Relaxed structures: Fm-3m Pb(100) on Fm-3m Pt(100)

5 cells of Pb(100) on 8 of Pt(100), with [031] along [001]; the film is strained by +0.3% and +0.3% in the plane and −0.5% along its normal. The learned potential PET-MAD placed the film on the substrate, for up to three pairs of terminations. DFT then relaxed up to 6 Å on each side of the interface, with the rest of the substrate held and the rest of the film rigid, and the same atoms of each slab alone.

The interface (Pb25Pt48), relaxed in r2SCAN+rVV10:
73
Lattice="5.5655 5.5655 0 -5.5655 5.5655 0 0 0 35.84" pbc="T T F"
Pt -1.391 1.393 6.935
Pt 1.392 1.393 6.935
Pt -4.173 4.176 6.935
Pt -1.391 4.176 6.935
Pt 1.392 4.176 6.935
Pt 4.175 4.176 6.935
Pt -1.391 6.959 6.935
Pt 1.392 6.959 6.935
Pt 0 0 8.848
Pt -2.783 2.783 8.848
Pt 0 2.783 8.848
Pt 2.783 2.783 8.848
Pt -2.783 5.565 8.848
Pt 0 5.565 8.848
Pt 2.783 5.565 8.848
Pt 0 8.348 8.848
Pt -1.392 1.392 10.809
Pt 1.39 1.391 10.809
Pt -4.175 4.174 10.809
Pt -1.392 4.174 10.809
Pt 1.39 4.174 10.809
Pt 4.173 4.174 10.809
Pt -1.392 6.957 10.809
Pt 1.39 6.957 10.809
Pt -2.789 5.572 12.743
Pt 0.003 5.583 12.746
Pt 2.789 5.559 12.75
Pt -2.766 8.345 12.735
Pt 2.765 8.343 12.749
Pt -0.005 8.351 12.729
Pt 0.004 11.114 12.737
Pt -0.002 2.786 12.766
Pt -1.424 4.209 14.644
Pt 1.434 4.167 14.675
Pt -4.159 6.948 14.696
Pt 4.187 6.913 14.674
Pt -1.38 7.012 14.733
Pt 1.359 6.982 14.704
Pt 1.341 9.727 14.73
Pt -1.347 9.698 14.755
Pt -0.061 2.851 16.51
Pt 2.818 5.531 16.577
Pt -2.775 5.562 16.589
Pt -2.739 2.738 16.663
Pt 0.011 5.524 16.684
Pt 0.052 0.095 16.854
Pt 2.697 2.769 16.867
Pt 0.01 8.341 16.879
Pb -3.752 4.202 18.772
Pb 4.072 4.388 18.789
Pb 1.635 6.577 18.763
Pb -1.543 6.661 18.793
Pb 0.6 2.167 18.942
Pb 2.465 3.636 21.649
Pb -0.818 4.642 21.581
Pb 3.665 6.981 21.605
Pb -4.165 5.85 21.671
Pb 0.239 8.061 21.682
Pb 0.275 2.493 23.881
Pb -3.064 3.606 23.881
Pb 1.388 5.832 23.881
Pb -1.951 6.945 23.881
Pb -0.838 10.285 23.881
Pb 2.498 3.603 26.423
Pb -0.841 4.716 26.423
Pb -4.181 5.829 26.423
Pb 3.611 6.942 26.423
Pb 0.272 8.055 26.423
Pb 0.275 2.489 28.766
Pb -3.064 3.602 28.766
Pb 1.388 5.828 28.766
Pb -1.951 6.941 28.766
Pb -0.838 10.28 28.766

The strained slab of Fm-3m Pb(100) alone (Pb25), relaxed in r2SCAN+rVV10:
25
Lattice="5.5655 5.5655 0 -5.5655 5.5655 0 0 0 23.04" pbc="T T F"
Pb 0.246 2.5 6.889
Pb -3.079 3.61 6.885
Pb 4.708 4.731 6.89
Pb 1.367 5.846 6.886
Pb -1.962 6.949 6.891
Pb 2.478 3.613 9.121
Pb -0.857 4.725 9.129
Pb -4.194 5.839 9.123
Pb 3.59 6.952 9.13
Pb 0.258 8.07 9.127
Pb 0.258 2.5 11.526
Pb -3.081 3.613 11.526
Pb 4.711 4.726 11.526
Pb 1.371 5.84 11.526
Pb -1.968 6.953 11.526
Pb 2.482 3.61 14.068
Pb -0.858 4.723 14.068
Pb -4.197 5.836 14.068
Pb 3.595 6.949 14.068
Pb 0.255 8.062 14.068
Pb 0.258 2.496 16.41
Pb -3.081 3.609 16.41
Pb 4.711 4.722 16.41
Pb 1.371 5.835 16.41
Pb -1.968 6.948 16.41
